Relaxed structures from a DFT study of interstitial H at the coincidence interface of B20 CoSi(001) with O-terminated α-quartz SiO2(0001)

They can include metastable forms and reference structures, such as a clean host or a free molecule. Learned potentials proposed many of the starting structures, and made any amorphous part.

A slab (Co81O84Si116, net moment 15.3 μB), relaxed in r2SCAN with the first 53 atoms held:
281
Lattice="8.7644 0 0 -4.3822 17.5288 0 0 0 35.24" pbc="T T F"
Si 1.779 1.91 15.223
Si 1.935 6.838 15.227
Si 5.923 9.866 15.174
Si 1.665 12.05 15.224
Si -2.712 14.77 15.237
Si 5.79 0.029 15.268
Si 5.902 5.007 15.296
O 5.599 11.293 15.894
O 2.257 5.487 15.989
O 2.32 0.68 16.086
O -2.026 13.551 16.119
O 5.605 1.396 16.151
O 0.958 2.953 16.174
O -3.425 15.816 16.23
O 1.158 16.252 16.186
O 5.63 6.295 16.271
O 6.083 8.739 16.335
O 1.351 13.187 16.349
O 1.503 8 16.36
O 1.635 10.843 16.373
O 6.093 3.86 16.478
Si -2.283 12.115 17.011
Si 5.41 2.585 17.376
Si 5.689 7.503 17.513
Co 2.191 9.478 17.699
Si 1.246 11.928 17.727
Si 1.324 3.064 17.773
Si 1.353 16.142 17.834
Si -3.097 16.15 17.826
Co 2.169 0.791 17.932
Co 6.529 5.221 17.875
Co 2.159 5.287 17.875
Si 1.224 7.343 17.906
Co -2.199 9.685 18.043
Co 2.145 14.01 18.05
Co 6.538 0.801 18.093
Co -2.212 14.024 18.121
Si -0.047 0.686 18.599
Si -0.047 5.081 18.567
Si -0.059 9.455 18.641
Si 4.325 13.792 18.649
Co 3.506 2.916 18.703
Si 4.292 5.077 18.677
Si 4.324 9.534 18.676
Co -0.844 11.763 18.687
Si 4.316 0.619 18.761
Co 7.871 2.94 18.836
Co -0.959 7.318 18.767
Co 3.523 7.393 18.766
Si -0.055 13.936 18.759
Co 3.342 11.687 18.855
Co -0.933 16.084 18.909
Co 3.48 16.097 18.883
O 3.852 3.574 6.502
O -0.753 5.813 6.464
O -0.113 15.798 6.543
O 7.14 1.363 6.701
O 3.556 10.488 7.029
O -1.012 11.876 7.031
O 4.185 11.746 7.533
O 2.361 14.077 7.458
O 6.329 2.245 7.775
O 1.024 4.469 7.791
O 0.865 10.16 7.852
O 2.339 5.048 7.959
Si -0.249 5.574 7.97
O 1.024 13.857 8.042
Si 3.493 3.805 8.062
Si 0.012 15.212 8.05
Si 7.609 1.362 8.254
Si -0.529 11.016 8.288
Si 3.488 13.104 8.261
Si 3.195 9.569 8.399
O 2.704 8.01 8.537
O 4.803 14.017 8.541
O 0.223 2.023 8.681
O -1.735 10.01 8.701
O -1.37 14.675 8.702
O 2.837 2.531 8.824
O 0.327 6.864 8.753
O 4.694 4.424 8.947
O 7.352 4.925 8.889
O 1.856 10.433 8.904
O 0.548 16.436 8.977
O 7.329 0.087 9.191
O 4.443 9.666 9.39
Si -2.738 14.459 9.531
Si 1.617 7.334 9.587
O -0.034 11.817 9.611
O 2.779 12.721 9.64
Si 1.488 2.243 9.667
Si 6.076 4.518 9.779
Si 5.988 9.608 9.852
Si 1.663 17.016 9.983
Si 1.384 12.212 10.302
O 6.372 8.13 10.38
O -3.103 15.805 10.38
O 1.634 0.906 10.549
O 6.404 3.091 10.488
O 1.239 3.519 10.628
O 2.062 6.085 10.562
O 1.191 8.5 10.632
O -2.507 13.263 10.596
O 5.45 0.674 10.926
O 2.193 15.802 10.897
O 5.85 5.614 10.959
O 6.047 10.63 11.088
O 0.906 13.479 11.198
O 1.91 11.075 11.336
Si -2.957 17.072 11.385
Si 1.593 4.83 11.494
Si 5.951 2.046 11.641
Si 6.051 7.091 11.568
Si -2.748 12.116 11.679
Si 1.423 9.61 11.763
Si 1.589 14.72 11.931
O 0.229 5.121 12.34
O 4.691 7.577 12.303
O -1.638 16.941 12.318
O -4.278 17.188 12.348
O 4.598 12.343 12.412
O 4.743 2.692 12.496
O 2.809 4.515 12.522
O -0.016 9.845 12.459
O 7.239 1.746 12.584
O -1.521 7.057 12.675
O 2.552 9.112 12.796
O -1.578 12.092 12.803
O 0.44 15.377 12.822
O 2.792 14.25 12.889
Si 8.201 0.714 13.398
Si 3.789 3.606 13.424
Si -0.524 6.034 13.441
Si 3.833 8.376 13.398
Si -0.626 10.96 13.434
Si -0.645 16.367 13.443
Si 3.859 13.242 13.511
O 0.666 1.471 14.11
O 4.773 9.476 14.143
O 4.588 0.019 14.168
O 0.642 6.814 14.243
O 0.526 11.832 14.153
O 4.734 4.616 14.296
O 4.959 14.132 14.272
O 2.974 2.675 14.445
O 7.238 0.008 14.528
O 7.304 5.196 14.504
O 3.279 7.347 14.499
O -1.398 10.056 14.529
O 3.099 12.247 14.549
O -1.52 15.493 14.476
Co 1.252 2.034 20.023
Si 6.476 4.248 20.007
Si 2.147 4.277 20.018
Co 5.619 6.395 20.035
Si 2.136 8.648 20.029
Co 1.223 10.751 19.995
Co 5.621 2.05 20.086
Co 1.255 6.405 20.055
Si 6.481 8.627 20.069
Co 5.625 10.806 20.118
Si -2.287 12.989 20.098
Si 2.109 13.036 20.115
Co -3.168 15.181 20.12
Si -2.28 17.414 20.116
Si 2.131 17.414 20.125
Co 1.239 15.19 20.169
Si 3.477 2.074 20.885
Si 7.875 2.07 20.901
Co 4.373 4.194 20.947
Si -0.892 6.439 20.859
Si 3.491 6.447 20.877
Si -0.913 10.83 20.863
Si 3.488 10.824 20.915
Si 3.489 15.206 20.947
Co 0.023 4.188 20.967
Co 0.009 8.587 20.969
Co 4.384 8.581 20.978
Co 0.008 12.946 20.999
Co 4.361 12.95 21.036
Si -0.916 15.204 20.968
Co 0.01 17.352 21.042
Co 4.374 17.357 21.031
Co 2.178 5.114 22.218
Co 6.566 5.114 22.182
Co -2.211 9.5 22.23
Co 2.18 9.522 22.214
Co 2.164 0.758 22.251
Co 6.571 0.762 22.27
Si 1.309 2.881 22.302
Si 5.667 2.892 22.29
Si 1.31 7.249 22.268
Si 5.694 7.25 22.278
Si 1.29 11.634 22.313
Si 5.701 11.643 22.337
Co -2.22 13.878 22.27
Co 2.192 13.883 22.28
Si -3.094 16.021 22.341
Si 1.296 16.032 22.37
Si -0.074 5.085 23.086
Si 4.312 5.069 23.092
Co -0.94 7.315 23.128
Co 3.451 7.301 23.131
Si 4.329 9.45 23.123
Si -0.091 9.471 23.101
Si -0.077 13.842 23.131
Si -0.072 0.694 23.165
Si 4.271 0.692 23.172
Co 3.438 2.93 23.17
Co 7.79 2.953 23.154
Co -0.932 11.683 23.183
Co 3.419 11.704 23.19
Si 4.324 13.833 23.172
Co -0.973 16.106 23.182
Co 3.423 16.078 23.206
Co 5.602 2.012 24.413
Co 1.247 6.378 24.406
Co 5.635 6.376 24.412
Si 2.156 8.604 24.438
Co 1.282 10.722 24.421
Co 1.235 2.017 24.457
Si 2.121 4.236 24.495
Si 6.509 4.263 24.527
Si 6.525 8.62 24.512
Co 5.638 10.759 24.471
Co 1.295 15.129 24.469
Co -3.155 15.155 24.49
Si -2.239 12.995 24.571
Si 2.14 12.964 24.635
Si -2.289 17.381 24.614
Si 2.101 17.386 24.602
Si -0.932 15.155 25.202
Si 3.469 2.075 25.344
Si 7.873 2.109 25.301
Co -0.01 4.24 25.332
Co 4.376 4.221 25.341
Si 3.526 6.439 25.311
Si -0.873 6.461 25.309
Co 4.401 8.543 25.34
Co -0.001 8.604 25.291
Co -0.035 13.04 25.322
Si 3.516 10.824 25.358
Si -0.789 10.868 25.437
Co 4.409 12.943 25.4
Si 3.523 15.116 25.408
Co 4.306 17.385 25.366
Co -0.033 17.351 25.455
Co 2.244 9.432 26.542
Co 6.477 1 26.637
Co 2.173 5.157 26.578
Co 6.558 5.204 26.616
Si 1.31 7.335 26.617
Co -2.173 9.514 26.616
Co 2.138 0.795 26.705
Co 2.158 13.722 26.846
Co -2.207 13.922 26.773
Co 2.2 16.277 26.793
Si 1.25 2.964 26.89
Si 5.668 7.298 26.944
Co 1.133 11.484 26.861
Si 5.733 11.61 26.937
Si 5.626 3.084 27.015
Co 0.212 15.16 27.09
Co -3.92 16.029 27.33
Si -0.124 0.847 27.443
Co 7.836 3.014 27.449
Si -1.64 16.284 27.387
Si 4.362 0.894 27.501
Co 3.43 3.018 27.474
Si 4.304 5.169 27.529
Co 3.415 7.303 27.489
Co -0.831 7.356 27.492
Si 4.374 9.432 27.524
Si -0.041 9.504 27.526
Co 3.488 11.563 27.497
Si -0.073 5.094 27.585
Si -0.268 13.034 27.609
Si 4.428 13.633 27.632
Si 2.879 15.206 28.612
Si 1.582 6.373 28.744
Si 1.988 10.357 28.739

A slab (Co81HO84Si116, net moment 17.8 μB), relaxed in r2SCAN with the first 53 atoms held:
282
Lattice="8.7644 0 0 -4.3822 17.5288 0 0 0 35.24" pbc="T T F"
Si 1.779 1.91 15.223
Si 1.935 6.838 15.227
Si 5.923 9.866 15.174
Si 1.665 12.05 15.224
Si -2.712 14.77 15.237
Si 5.79 0.029 15.268
Si 5.902 5.007 15.296
O 5.599 11.293 15.894
O 2.257 5.487 15.989
O 2.32 0.68 16.086
O -2.026 13.551 16.119
O 5.605 1.396 16.151
O 0.958 2.953 16.174
O -3.425 15.816 16.23
O 1.158 16.252 16.186
O 5.63 6.295 16.271
O 6.083 8.739 16.335
O 1.351 13.187 16.349
O 1.503 8 16.36
O 1.635 10.843 16.373
O 6.093 3.86 16.478
Si -2.283 12.115 17.011
Si 5.41 2.585 17.376
Si 5.689 7.503 17.513
Co 2.191 9.478 17.699
Si 1.246 11.928 17.727
Si 1.324 3.064 17.773
Si 1.353 16.142 17.834
Si -3.097 16.15 17.826
Co 2.169 0.791 17.932
Co 6.529 5.221 17.875
Co 2.159 5.287 17.875
Si 1.224 7.343 17.906
Co -2.199 9.685 18.043
Co 2.145 14.01 18.05
Co 6.538 0.801 18.093
Co -2.212 14.024 18.121
Si -0.047 0.686 18.599
Si -0.047 5.081 18.567
Si -0.059 9.455 18.641
Si 4.325 13.792 18.649
Co 3.506 2.916 18.703
Si 4.292 5.077 18.677
Si 4.324 9.534 18.676
Co -0.844 11.763 18.687
Si 4.316 0.619 18.761
Co 7.871 2.94 18.836
Co -0.959 7.318 18.767
Co 3.523 7.393 18.766
Si -0.055 13.936 18.759
Co 3.342 11.687 18.855
Co -0.933 16.084 18.909
Co 3.48 16.097 18.883
O 3.844 3.494 6.537
O -0.759 5.77 6.502
O 3.69 8.119 6.611
O -0.444 11.12 6.56
O -0.39 16.175 6.607
O 7.13 1.284 6.724
O 3.472 12.952 6.709
O 6.384 2.271 7.752
O 1.079 4.444 7.755
O 1.139 9.522 7.784
O 2.354 15.03 7.893
O 2.379 5.024 8.035
Si -0.19 5.531 7.994
O 1.038 14.418 8.02
Si 3.524 3.781 8.1
Si 3.524 8.789 8.071
O 2.446 10.085 8.075
Si -0.081 10.649 8.059
Si 3.441 13.761 8.103
Si -0.117 15.638 8.1
Si 7.635 1.364 8.263
O 4.828 14.461 8.539
O 0.284 1.996 8.621
O 4.853 9.467 8.681
O 0.422 6.81 8.761
O -1.327 9.938 8.791
O -1.362 14.913 8.824
O 2.882 2.528 8.907
O 4.748 4.413 8.941
O 7.405 4.907 8.921
O 2.998 7.631 9.073
O 0.456 11.794 9.058
O 0.415 16.816 9.073
O 7.34 0.172 9.295
O 2.976 12.816 9.33
Si 6.135 9.559 9.647
Si -2.73 14.595 9.6
Si 1.499 2.197 9.671
Si 6.109 4.523 9.796
Si 1.608 7.197 9.773
Si 1.656 12.221 10.035
Si 1.652 17.111 10.054
O 6.428 8.148 10.384
O -2.521 13.222 10.431
O 1.638 0.84 10.513
O 6.427 3.104 10.525
O 1.1 8.46 10.645
O 1.168 3.409 10.687
O -3.099 15.754 10.661
O 1.893 5.975 10.789
O 5.814 10.653 10.802
O 2.118 15.766 10.814
O 2.127 10.934 10.896
O 5.865 5.637 10.952
O 5.539 0.687 11.13
O 1.072 13.332 11.067
Si -2.838 12.088 11.517
Si -2.987 17.121 11.492
Si 1.47 4.672 11.627
Si 6.084 7.111 11.561
Si 1.509 9.65 11.632
Si 5.984 2.117 11.729
Si 1.546 14.664 11.841
O 4.735 7.595 12.315
O 4.553 12.427 12.311
O 0.133 10.053 12.371
O 4.405 17.282 12.362
O 4.735 2.75 12.52
O 0.102 4.934 12.455
O -1.695 17.077 12.461
O 2.693 4.413 12.647
O -1.656 12.009 12.639
O 0.275 15.274 12.616
O 7.243 1.904 12.726
O -1.482 7.05 12.665
O 2.619 9.182 12.701
O 2.723 14.292 12.889
Si 8.181 0.796 13.449
Si 3.84 8.401 13.373
Si -0.637 11.013 13.386
Si -0.649 16.324 13.413
Si 3.78 3.597 13.492
Si -0.537 6.008 13.468
Si 3.833 13.283 13.465
O 0.702 1.519 14.086
O 0.283 17.454 14.11
O 0.656 6.791 14.221
O 4.749 9.492 14.164
O 0.44 11.907 14.206
O 4.72 4.654 14.304
O 4.941 14.137 14.267
O -1.429 10.052 14.431
O 3.054 2.634 14.542
O 3.243 7.378 14.458
O 3.067 12.247 14.476
O -1.493 15.45 14.474
O 7.266 0.055 14.584
O 7.303 5.211 14.552
Co 1.252 2.034 20.023
Si 6.477 4.249 20.008
Si 2.147 4.277 20.018
Co 5.62 6.395 20.036
Si 2.136 8.648 20.03
Co 1.223 10.75 19.994
Co 5.621 2.051 20.085
Co 1.257 6.405 20.056
Si 6.482 8.627 20.071
Co 5.625 10.804 20.119
Si -2.288 12.988 20.097
Si 2.108 13.036 20.114
Co -3.169 15.18 20.12
Si -2.28 17.414 20.116
Si 2.131 17.414 20.125
Co 1.238 15.191 20.168
Si 3.477 2.075 20.885
Si 7.875 2.071 20.901
Co 4.374 4.195 20.948
Si -0.89 6.44 20.86
Si 3.491 6.447 20.878
Si -0.913 10.828 20.863
Si 3.488 10.823 20.914
Si 3.488 15.205 20.946
Co 0.024 4.189 20.967
Co 0.009 8.587 20.969
Co 4.385 8.58 20.98
Co 0.007 12.946 20.998
Co 4.361 12.95 21.034
Si -0.917 15.204 20.967
Co 0.009 17.354 21.04
Co 4.375 17.357 21.03
Co 2.179 5.114 22.22
Co 6.567 5.113 22.184
Co -2.213 9.499 22.232
Co 2.18 9.52 22.215
Co 2.163 0.76 22.251
Co 6.571 0.762 22.268
Si 1.31 2.883 22.303
Si 5.668 2.891 22.289
Si 1.312 7.249 22.27
Si 5.696 7.25 22.28
Si 1.289 11.633 22.309
Si 5.699 11.642 22.337
Co -2.223 13.878 22.267
Co 2.19 13.883 22.278
Si -3.095 16.022 22.34
Si 1.294 16.032 22.368
Si -0.068 5.086 23.088
Si 4.314 5.071 23.092
Co -0.936 7.313 23.129
Co 3.453 7.304 23.134
Si 4.328 9.45 23.125
Si -0.091 9.468 23.1
Si -0.08 13.843 23.127
Si -0.072 0.695 23.164
Si 4.271 0.693 23.17
Co 3.439 2.933 23.171
Co 7.793 2.951 23.151
Co -0.934 11.681 23.183
Co 3.417 11.706 23.186
Si 4.322 13.834 23.17
Co -0.974 16.107 23.179
Co 3.421 16.077 23.202
Co 5.602 2.011 24.413
Co 1.257 6.383 24.416
Co 5.645 6.374 24.418
Si 2.156 8.606 24.441
Co 1.278 10.722 24.417
Co 1.238 2.022 24.459
Si 2.124 4.24 24.505
Si 6.511 4.258 24.516
Si 6.527 8.624 24.507
Co 5.63 10.758 24.476
Co 1.292 15.13 24.466
Co -3.157 15.155 24.488
Si -2.244 12.996 24.567
Si 2.135 12.967 24.629
Si -2.291 17.381 24.611
Si 2.101 17.384 24.598
Si -0.937 15.157 25.198
Si 3.469 2.07 25.342
Si 7.875 2.103 25.296
Co -0.007 4.239 25.336
Co 4.375 4.219 25.342
Si 3.53 6.439 25.305
Si -0.861 6.458 25.307
Co -0.001 8.606 25.298
Si 3.503 10.837 25.347
Co -0.045 13.044 25.314
Co 4.4 8.543 25.371
Si -0.794 10.868 25.432
Co 4.404 12.945 25.402
Si 3.521 15.117 25.404
Co -0.034 17.349 25.448
Co 4.305 17.382 25.361
Co 2.245 9.441 26.541
Co 6.478 0.991 26.633
Co 2.198 5.174 26.603
Co 6.569 5.18 26.608
Si 1.329 7.349 26.628
Co -2.177 9.51 26.619
Co 2.14 0.791 26.704
Si 5.714 7.266 26.827
Co 1.127 11.495 26.838
Co 2.156 13.724 26.84
Co -2.21 13.924 26.774
Co 2.198 16.271 26.792
Si 1.255 2.963 26.891
Si 5.745 11.623 26.941
Si 5.625 3.065 27.012
Co 0.208 15.163 27.087
Co -3.923 16.025 27.33
Si -0.12 0.839 27.438
Co 7.837 2.996 27.441
Si -1.645 16.282 27.386
Si 4.363 0.878 27.499
Co 3.432 3.008 27.474
Si 4.335 5.145 27.528
Co -0.816 7.35 27.5
Si -0.049 9.505 27.53
Si 4.394 9.473 27.518
Co 3.49 11.556 27.498
Si -0.081 5.066 27.587
Co 3.447 7.303 27.562
Si -0.269 13.039 27.604
Si 4.423 13.632 27.633
Si 2.876 15.208 28.614
H 4.14 8.281 28.682
Si 1.931 10.418 28.723
Si 1.462 6.405 28.764

A slab (Co81HO84Si116, net moment 18.3 μB), relaxed in r2SCAN with the first 53 atoms held:
282
Lattice="8.7644 0 0 -4.3822 17.5288 0 0 0 35.24" pbc="T T F"
Si 1.779 1.91 15.223
Si 1.935 6.838 15.227
Si 5.923 9.866 15.174
Si 1.665 12.05 15.224
Si -2.712 14.77 15.237
Si 5.79 0.029 15.268
Si 5.902 5.007 15.296
O 5.599 11.293 15.894
O 2.257 5.487 15.989
O 2.32 0.68 16.086
O -2.026 13.551 16.119
O 5.605 1.396 16.151
O 0.958 2.953 16.174
O -3.425 15.816 16.23
O 1.158 16.252 16.186
O 5.63 6.295 16.271
O 6.083 8.739 16.335
O 1.351 13.187 16.349
O 1.503 8 16.36
O 1.635 10.843 16.373
O 6.093 3.86 16.478
Si -2.283 12.115 17.011
Si 5.41 2.585 17.376
Si 5.689 7.503 17.513
Co 2.191 9.478 17.699
Si 1.246 11.928 17.727
Si 1.324 3.064 17.773
Si 1.353 16.142 17.834
Si -3.097 16.15 17.826
Co 2.169 0.791 17.932
Co 6.529 5.221 17.875
Co 2.159 5.287 17.875
Si 1.224 7.343 17.906
Co -2.199 9.685 18.043
Co 2.145 14.01 18.05
Co 6.538 0.801 18.093
Co -2.212 14.024 18.121
Si -0.047 0.686 18.599
Si -0.047 5.081 18.567
Si -0.059 9.455 18.641
Si 4.325 13.792 18.649
Co 3.506 2.916 18.703
Si 4.292 5.077 18.677
Si 4.324 9.534 18.676
Co -0.844 11.763 18.687
Si 4.316 0.619 18.761
Co 7.871 2.94 18.836
Co -0.959 7.318 18.767
Co 3.523 7.393 18.766
Si -0.055 13.936 18.759
Co 3.342 11.687 18.855
Co -0.933 16.084 18.909
Co 3.48 16.097 18.883
O 3.845 3.491 6.537
O -0.751 5.767 6.499
O 3.689 8.129 6.609
O -0.451 11.113 6.559
O -0.422 16.071 6.574
O 7.141 1.265 6.732
O 3.519 12.85 6.785
O 6.396 2.261 7.753
O 1.087 4.448 7.756
O 1.15 9.535 7.789
O 1.084 14.442 7.924
O 2.406 15.055 7.935
O 2.387 5.028 8.032
Si -0.184 5.535 7.991
Si 3.533 3.784 8.099
Si 3.531 8.8 8.071
O 2.457 10.099 8.08
Si -0.074 10.659 8.059
Si 3.467 13.758 8.115
Si -0.1 15.623 8.088
Si 7.651 1.362 8.269
O 4.854 14.472 8.536
O 0.3 2.001 8.616
O 4.867 9.468 8.675
O 0.429 6.816 8.753
O -1.312 9.951 8.808
O -1.333 14.918 8.849
O 2.894 2.534 8.914
O 4.758 4.42 8.935
O 7.415 4.91 8.925
O 0.468 11.817 9.041
O 0.451 16.807 9.042
O 3.002 7.641 9.071
O 7.364 0.179 9.313
O 2.985 12.824 9.346
Si -2.713 14.599 9.606
Si 1.509 2.201 9.673
Si 6.143 9.565 9.65
Si 6.116 4.528 9.796
Si 1.613 7.201 9.769
Si 1.658 12.228 10.037
Si 1.665 17.112 10.049
O 6.434 8.154 10.388
O -2.513 13.223 10.435
O 1.644 0.841 10.512
O 6.431 3.109 10.526
O 1.103 8.46 10.645
O 1.173 3.41 10.691
O -3.091 15.756 10.667
O 1.899 5.976 10.781
O 5.81 10.656 10.804
O 2.121 15.775 10.827
O 5.869 5.642 10.95
O 2.116 10.937 10.897
O 5.529 0.692 11.111
O 1.069 13.343 11.062
Si -2.838 12.091 11.52
Si -2.985 17.126 11.495
Si 1.472 4.678 11.626
Si 6.085 7.116 11.562
Si 1.506 9.65 11.633
Si 5.978 2.116 11.722
Si 1.544 14.669 11.845
O 4.732 7.598 12.311
O 4.551 12.432 12.309
O 0.102 4.943 12.448
O 0.128 10.05 12.371
O 4.406 17.284 12.362
O 4.729 2.752 12.511
O -1.696 17.084 12.467
O 2.692 4.422 12.649
O -1.658 12.008 12.644
O 0.27 15.275 12.617
O 7.233 1.897 12.724
O -1.486 7.054 12.671
O 2.618 9.188 12.702
O 2.717 14.29 12.895
Si 8.179 0.797 13.449
Si 3.839 8.403 13.372
Si -0.638 11.011 13.387
Si -0.651 16.327 13.416
Si 3.778 3.599 13.489
Si -0.539 6.01 13.468
Si 3.831 13.283 13.467
O 0.697 1.522 14.087
O 0.285 17.456 14.109
O 0.655 6.791 14.223
O 4.75 9.492 14.162
O 0.442 11.906 14.204
O 4.721 4.652 14.302
O 4.941 14.137 14.266
O -1.427 10.051 14.434
O 3.051 2.636 14.537
O 3.241 7.379 14.456
O 3.068 12.245 14.478
O -1.493 15.45 14.475
O 7.267 0.054 14.585
O 7.304 5.21 14.552
Co 1.254 2.037 20.027
Si 2.148 4.278 20.021
Si 6.481 4.251 20.012
Co 5.62 6.395 20.036
Si 2.136 8.647 20.032
Co 1.223 10.75 19.993
Co 5.625 2.05 20.083
Co 1.258 6.404 20.057
Si 6.483 8.627 20.071
Co 5.626 10.805 20.118
Si -2.287 12.988 20.096
Si 2.107 13.035 20.113
Co -3.168 15.181 20.119
Si -2.277 17.422 20.105
Si 2.132 17.412 20.126
Co 1.235 15.19 20.169
Si 3.479 2.075 20.886
Si 7.877 2.071 20.9
Co 4.375 4.195 20.947
Si -0.89 6.442 20.861
Si 3.492 6.448 20.878
Si -0.913 10.828 20.864
Si 3.488 10.823 20.913
Si 3.487 15.206 20.944
Co 0.023 4.191 20.97
Co 0.009 8.588 20.97
Co 4.385 8.581 20.98
Co 0.008 12.944 20.998
Co 4.362 12.95 21.034
Si -0.917 15.206 20.965
Co 0.01 17.356 21.04
Co 4.376 17.357 21.031
Co 2.163 0.761 22.249
Co 2.18 5.115 22.221
Co 6.568 5.116 22.186
Co -2.214 9.499 22.233
Co 2.182 9.521 22.216
Co 6.572 0.762 22.267
Si 1.31 2.885 22.303
Si 5.67 2.893 22.289
Si 1.312 7.25 22.271
Si 5.696 7.251 22.28
Si 1.29 11.633 22.31
Si 5.699 11.642 22.337
Co -2.222 13.879 22.265
Co 2.19 13.884 22.277
Si -3.094 16.023 22.339
Si 1.294 16.033 22.367
Si -0.067 5.087 23.089
Si 4.314 5.072 23.092
Co -0.936 7.314 23.13
Co 3.454 7.305 23.134
Si -0.09 9.47 23.1
Si 4.328 9.451 23.126
Si -0.08 13.844 23.126
Si -0.071 0.696 23.164
Si 4.271 0.694 23.169
Co 3.44 2.933 23.172
Co 7.794 2.952 23.15
Co -0.934 11.682 23.183
Co 3.418 11.707 23.186
Si 4.322 13.835 23.169
Co -0.974 16.108 23.178
Co 3.421 16.078 23.201
Co 5.603 2.012 24.412
Co 1.257 6.385 24.416
Co 5.646 6.375 24.418
Si 2.156 8.607 24.442
Co 1.279 10.723 24.418
Co 1.24 2.022 24.458
Si 2.125 4.241 24.506
Si 6.512 4.258 24.516
Si 6.528 8.626 24.508
Co 5.631 10.76 24.476
Co 1.292 15.13 24.465
Co -3.157 15.156 24.487
Si -2.244 12.997 24.567
Si 2.136 12.969 24.628
Si -2.291 17.381 24.611
Si 2.101 17.385 24.597
Si -0.937 15.158 25.197
Si 3.47 2.071 25.342
Si 7.876 2.104 25.296
Co -0.006 4.24 25.336
Co 4.376 4.22 25.343
Si 3.531 6.44 25.305
Si -0.86 6.459 25.308
Co 0 8.607 25.298
Si 3.504 10.838 25.348
Co -0.043 13.045 25.314
Co 4.401 8.543 25.371
Si -0.793 10.869 25.432
Co 4.405 12.946 25.402
Si 3.521 15.119 25.403
Co -0.034 17.35 25.448
Co 4.305 17.384 25.361
Co 2.245 9.442 26.541
Co 6.478 0.992 26.633
Co 2.199 5.175 26.603
Co 6.57 5.181 26.609
Si 1.33 7.35 26.629
Co -2.176 9.511 26.62
Co 2.141 0.792 26.704
Si 5.715 7.267 26.828
Co 1.128 11.496 26.838
Co 2.157 13.725 26.84
Co -2.209 13.926 26.774
Co 2.199 16.272 26.791
Si 1.256 2.964 26.89
Si 5.746 11.625 26.941
Si 5.626 3.065 27.013
Co 0.208 15.163 27.086
Co -3.921 16.026 27.328
Si -0.12 0.84 27.438
Co 7.838 2.997 27.441
Si -1.644 16.283 27.387
Si 4.363 0.878 27.499
Co 3.433 3.009 27.474
Si 4.335 5.145 27.529
Co -0.816 7.351 27.5
Si -0.048 9.506 27.531
Si 4.394 9.474 27.518
Co 3.49 11.558 27.498
Si -0.08 5.068 27.587
Co 3.448 7.304 27.562
Si -0.268 13.04 27.604
Si 4.424 13.634 27.633
Si 2.88 15.21 28.613
H 4.14 8.281 28.682
Si 1.933 10.419 28.723
Si 1.47 6.401 28.763
